Relaxed structures from a DFT study of HI adsorbed on bare Ge(100), with buckled dimers (p(2×2))

They can include metastable forms and reference structures, such as a clean host or a free molecule. Learned potentials proposed many of the starting structures, and made any amorphous part.

A slab (Ge56H17I), relaxed in r2SCAN+rVV10 with the first 32 atoms held:
74
Lattice="11.3135 0 0 0 11.3135 0 0 0 27" pbc="T T F"
H 3.683 0.842 5.007
H 9.322 0.855 5
H 4.815 1.974 5.007
H 10.459 1.992 5
H 0.855 3.665 5
H 6.498 3.683 5.007
H 1.992 4.802 5
H 7.63 4.815 5.007
H 3.665 6.511 5
H 9.34 6.498 5.007
H 4.802 7.649 5
H 10.472 7.63 5.007
H 0.842 9.34 5.007
H 6.511 9.322 5
H 1.974 10.472 5.007
H 7.649 10.459 5
Ge 2.828 0 5.938
Ge 8.485 0 5.938
Ge 0 2.828 5.938
Ge 5.657 2.828 5.938
Ge 2.828 5.657 5.938
Ge 8.485 5.657 5.938
Ge 0 8.485 5.938
Ge 5.657 8.485 5.938
Ge 1.414 1.414 7.353
Ge 7.071 1.414 7.353
Ge 4.243 4.243 7.353
Ge 9.899 4.243 7.353
Ge 1.414 7.071 7.353
Ge 7.071 7.071 7.353
Ge 4.243 9.899 7.353
Ge 9.899 9.899 7.353
Ge 5.665 -0.001 8.761
Ge 11.304 0.004 8.764
Ge 8.53 2.786 8.756
Ge 2.789 2.869 8.766
Ge 0.015 5.638 8.756
Ge 5.649 5.67 8.76
Ge 2.863 8.445 8.755
Ge 8.442 8.527 8.76
Ge 4.226 1.437 10.096
Ge 7.094 4.221 10.079
Ge 9.897 7.093 10.067
Ge 1.448 9.885 10.092
Ge 4.252 7.053 10.248
Ge 9.916 1.397 10.256
Ge 1.389 4.256 10.267
Ge 7.047 9.922 10.258
Ge 8.496 5.67 11.447
Ge 2.816 0.029 11.48
Ge 5.667 2.842 11.486
Ge 11.291 8.5 11.457
Ge 8.463 0.022 11.711
Ge 0.009 2.803 11.725
Ge 2.819 5.668 11.713
Ge 5.603 8.525 11.7
Ge 9.722 4.169 13.035
Ge 7.092 7.029 12.983
Ge 1.473 7.272 13.046
Ge 9.973 9.872 12.994
Ge 1.541 1.387 13.054
Ge 7.08 1.559 13.084
Ge 4.16 4.08 13.067
Ge 4.042 9.875 13.084
Ge 4.919 0.704 13.837
Ge 10.743 6.225 13.811
Ge 6.306 4.893 13.867
Ge 8.997 7.976 14.196
Ge 0.59 10.754 14.229
Ge 3.214 2.374 14.66
Ge 8.053 3.247 14.699
Ge 2.366 8.935 14.743
H 8.743 8.193 15.694
I 10.944 0.316 16.461

A slab (Ge56H17I), relaxed in r2SCAN+rVV10 with the first 32 atoms held:
74
Lattice="11.3135 0 0 0 11.3135 0 0 0 27" pbc="T T F"
H 3.683 0.842 5.007
H 9.322 0.855 5
H 4.815 1.974 5.007
H 10.459 1.992 5
H 0.855 3.665 5
H 6.498 3.683 5.007
H 1.992 4.802 5
H 7.63 4.815 5.007
H 3.665 6.511 5
H 9.34 6.498 5.007
H 4.802 7.649 5
H 10.472 7.63 5.007
H 0.842 9.34 5.007
H 6.511 9.322 5
H 1.974 10.472 5.007
H 7.649 10.459 5
Ge 2.828 0 5.938
Ge 8.485 0 5.938
Ge 0 2.828 5.938
Ge 5.657 2.828 5.938
Ge 2.828 5.657 5.938
Ge 8.485 5.657 5.938
Ge 0 8.485 5.938
Ge 5.657 8.485 5.938
Ge 1.414 1.414 7.353
Ge 7.071 1.414 7.353
Ge 4.243 4.243 7.353
Ge 9.899 4.243 7.353
Ge 1.414 7.071 7.353
Ge 7.071 7.071 7.353
Ge 4.243 9.899 7.353
Ge 9.899 9.899 7.353
Ge 11.295 0.018 8.758
Ge 8.524 2.789 8.761
Ge 2.788 2.865 8.761
Ge 0.015 5.651 8.757
Ge 5.654 5.66 8.768
Ge 2.875 8.438 8.755
Ge 8.448 8.526 8.761
Ge 5.662 11.299 8.758
Ge 4.234 1.438 10.087
Ge 7.098 4.215 10.101
Ge 9.875 7.078 10.086
Ge 1.431 9.881 10.059
Ge 9.912 1.402 10.265
Ge 1.395 4.263 10.253
Ge 4.262 7.052 10.263
Ge 7.05 9.919 10.253
Ge 0.011 8.491 11.448
Ge 2.819 11.301 11.449
Ge 5.63 2.841 11.483
Ge 8.472 5.681 11.482
Ge 8.452 0.023 11.716
Ge 11.291 2.862 11.716
Ge 2.857 5.621 11.713
Ge 5.694 8.456 11.712
Ge 1.582 1.499 13.024
Ge 1.37 7.11 13.008
Ge 9.817 9.732 13.023
Ge 4.203 9.943 13.007
Ge 7.118 1.614 13.083
Ge 4.276 4.115 13.064
Ge 9.699 4.197 13.083
Ge 7.201 7.039 13.062
Ge 0.541 10.773 13.825
Ge 4.969 0.789 13.853
Ge 10.525 6.345 13.857
Ge 6.223 5.093 14.211
Ge 2.289 9.024 14.224
Ge 3.251 2.449 14.662
Ge 8.865 8.063 14.662
Ge 8.021 3.294 14.751
H 2.53 8.784 15.718
I 5.318 6.004 16.457

A slab (Ge56H17I), relaxed in r2SCAN+rVV10 with the first 32 atoms held:
74
Lattice="11.3135 0 0 0 11.3135 0 0 0 27" pbc="T T F"
H 3.683 0.842 5.007
H 9.322 0.855 5
H 4.815 1.974 5.007
H 10.459 1.992 5
H 0.855 3.665 5
H 6.498 3.683 5.007
H 1.992 4.802 5
H 7.63 4.815 5.007
H 3.665 6.511 5
H 9.34 6.498 5.007
H 4.802 7.649 5
H 10.472 7.63 5.007
H 0.842 9.34 5.007
H 6.511 9.322 5
H 1.974 10.472 5.007
H 7.649 10.459 5
Ge 2.828 0 5.938
Ge 8.485 0 5.938
Ge 0 2.828 5.938
Ge 5.657 2.828 5.938
Ge 2.828 5.657 5.938
Ge 8.485 5.657 5.938
Ge 0 8.485 5.938
Ge 5.657 8.485 5.938
Ge 1.414 1.414 7.353
Ge 7.071 1.414 7.353
Ge 4.243 4.243 7.353
Ge 9.899 4.243 7.353
Ge 1.414 7.071 7.353
Ge 7.071 7.071 7.353
Ge 4.243 9.899 7.353
Ge 9.899 9.899 7.353
Ge 11.305 0.012 8.756
Ge 8.525 2.789 8.758
Ge 2.784 2.873 8.763
Ge 0.014 5.643 8.762
Ge 5.644 5.666 8.756
Ge 2.868 8.445 8.759
Ge 8.448 8.522 8.759
Ge 5.662 11.308 8.766
Ge 4.217 1.44 10.094
Ge 7.086 4.225 10.077
Ge 9.884 7.087 10.081
Ge 1.432 9.885 10.077
Ge 9.925 1.401 10.255
Ge 1.397 4.26 10.273
Ge 4.256 7.045 10.255
Ge 7.056 9.914 10.255
Ge 8.505 5.625 11.447
Ge 0.032 8.466 11.447
Ge 5.665 2.83 11.478
Ge 2.829 11.305 11.479
Ge 8.479 0.011 11.704
Ge 11.306 2.826 11.731
Ge 2.83 5.664 11.731
Ge 5.645 8.49 11.704
Ge 9.736 4.227 13.039
Ge 7.153 7.016 13
Ge 1.428 7.233 13.039
Ge 9.954 9.817 13.001
Ge 1.573 1.453 13.073
Ge 7.107 1.562 13.071
Ge 4.202 4.084 13.073
Ge 4.094 9.861 13.072
Ge 4.962 0.692 13.847
Ge 6.359 4.883 13.875
Ge 0.774 10.61 13.875
Ge 10.839 6.13 14.146
Ge 9.069 7.901 14.257
Ge 3.271 2.385 14.688
Ge 8.097 3.24 14.687
Ge 2.416 8.871 14.688
H 8.694 8.275 15.699
I 0.133 5.52 16.561

A slab (Ge56H17I), relaxed in r2SCAN+rVV10 with the first 32 atoms held:
74
Lattice="11.3135 0 0 0 11.3135 0 0 0 27" pbc="T T F"
H 3.683 0.842 5.007
H 9.322 0.855 5
H 4.815 1.974 5.007
H 10.459 1.992 5
H 0.855 3.665 5
H 6.498 3.683 5.007
H 1.992 4.802 5
H 7.63 4.815 5.007
H 3.665 6.511 5
H 9.34 6.498 5.007
H 4.802 7.649 5
H 10.472 7.63 5.007
H 0.842 9.34 5.007
H 6.511 9.322 5
H 1.974 10.472 5.007
H 7.649 10.459 5
Ge 2.828 0 5.938
Ge 8.485 0 5.938
Ge 0 2.828 5.938
Ge 5.657 2.828 5.938
Ge 2.828 5.657 5.938
Ge 8.485 5.657 5.938
Ge 0 8.485 5.938
Ge 5.657 8.485 5.938
Ge 1.414 1.414 7.353
Ge 7.071 1.414 7.353
Ge 4.243 4.243 7.353
Ge 9.899 4.243 7.353
Ge 1.414 7.071 7.353
Ge 7.071 7.071 7.353
Ge 4.243 9.899 7.353
Ge 9.899 9.899 7.353
Ge 11.3 0.008 8.76
Ge 8.525 2.794 8.755
Ge 2.788 2.868 8.766
Ge 0.018 5.642 8.756
Ge 5.652 5.667 8.764
Ge 2.871 8.44 8.756
Ge 8.442 8.528 8.76
Ge 5.657 11.305 8.761
Ge 4.22 1.43 10.096
Ge 7.085 4.208 10.092
Ge 9.876 7.073 10.068
Ge 1.436 9.876 10.079
Ge 9.916 1.405 10.248
Ge 1.401 4.268 10.267
Ge 4.259 7.054 10.256
Ge 7.048 9.923 10.258
Ge 11.3 8.476 11.447
Ge 5.627 2.84 11.48
Ge 8.469 5.68 11.457
Ge 2.814 11.304 11.486
Ge 8.444 0.054 11.7
Ge 11.301 2.838 11.713
Ge 2.853 5.648 11.726
Ge 5.634 8.508 11.712
Ge 9.698 4.185 13.046
Ge 7.097 6.997 12.995
Ge 1.487 7.25 13.036
Ge 9.939 9.878 12.984
Ge 1.576 1.496 13.067
Ge 7.095 1.614 13.084
Ge 4.266 4.114 13.054
Ge 4.097 9.891 13.084
Ge 4.952 0.739 13.837
Ge 10.743 6.23 13.809
Ge 0.761 10.664 13.867
Ge 6.215 5.064 14.227
Ge 8.992 7.975 14.198
Ge 3.281 2.442 14.659
Ge 8.036 3.291 14.742
Ge 2.409 8.919 14.699
H 8.774 8.23 15.696
I 5.339 6.021 16.458

A slab (Ge56H17I), relaxed in r2SCAN+rVV10 with the first 32 atoms held:
74
Lattice="11.3135 0 0 0 11.3135 0 0 0 27" pbc="T T F"
H 3.683 0.842 5.007
H 9.322 0.855 5
H 4.815 1.974 5.007
H 10.459 1.992 5
H 0.855 3.665 5
H 6.498 3.683 5.007
H 1.992 4.802 5
H 7.63 4.815 5.007
H 3.665 6.511 5
H 9.34 6.498 5.007
H 4.802 7.649 5
H 10.472 7.63 5.007
H 0.842 9.34 5.007
H 6.511 9.322 5
H 1.974 10.472 5.007
H 7.649 10.459 5
Ge 2.828 0 5.938
Ge 8.485 0 5.938
Ge 0 2.828 5.938
Ge 5.657 2.828 5.938
Ge 2.828 5.657 5.938
Ge 8.485 5.657 5.938
Ge 0 8.485 5.938
Ge 5.657 8.485 5.938
Ge 1.414 1.414 7.353
Ge 7.071 1.414 7.353
Ge 4.243 4.243 7.353
Ge 9.899 4.243 7.353
Ge 1.414 7.071 7.353
Ge 7.071 7.071 7.353
Ge 4.243 9.899 7.353
Ge 9.899 9.899 7.353
Ge 11.308 0.014 8.757
Ge 8.523 2.787 8.761
Ge 2.782 2.875 8.755
Ge 0.003 5.654 8.768
Ge 5.643 5.662 8.758
Ge 2.869 8.448 8.761
Ge 8.446 8.524 8.761
Ge 5.676 11.294 8.758
Ge 4.224 1.43 10.059
Ge 7.095 4.233 10.087
Ge 9.871 7.097 10.101
Ge 1.421 9.874 10.087
Ge 9.921 1.394 10.253
Ge 1.395 4.262 10.263
Ge 4.263 7.05 10.253
Ge 7.059 9.912 10.265
Ge 2.835 0.011 11.448
Ge 5.645 2.818 11.448
Ge 8.497 5.63 11.484
Ge 0.025 8.47 11.484
Ge 11.278 2.857 11.713
Ge 2.801 5.693 11.713
Ge 5.68 8.451 11.716
Ge 8.52 11.29 11.716
Ge 1.455 1.37 13.009
Ge 7.156 1.582 13.023
Ge 4.29 4.204 13.006
Ge 4.075 9.816 13.022
Ge 9.772 4.275 13.063
Ge 7.272 7.119 13.084
Ge 1.384 7.2 13.063
Ge 9.855 9.7 13.083
Ge 5.119 0.54 13.824
Ge 6.448 4.971 13.856
Ge 0.689 10.527 13.859
Ge 3.372 2.288 14.222
Ge 10.75 6.222 14.211
Ge 8.106 3.251 14.663
Ge 2.408 8.867 14.662
Ge 8.953 8.021 14.751
H 3.128 2.532 15.716
I 0.338 5.315 16.458
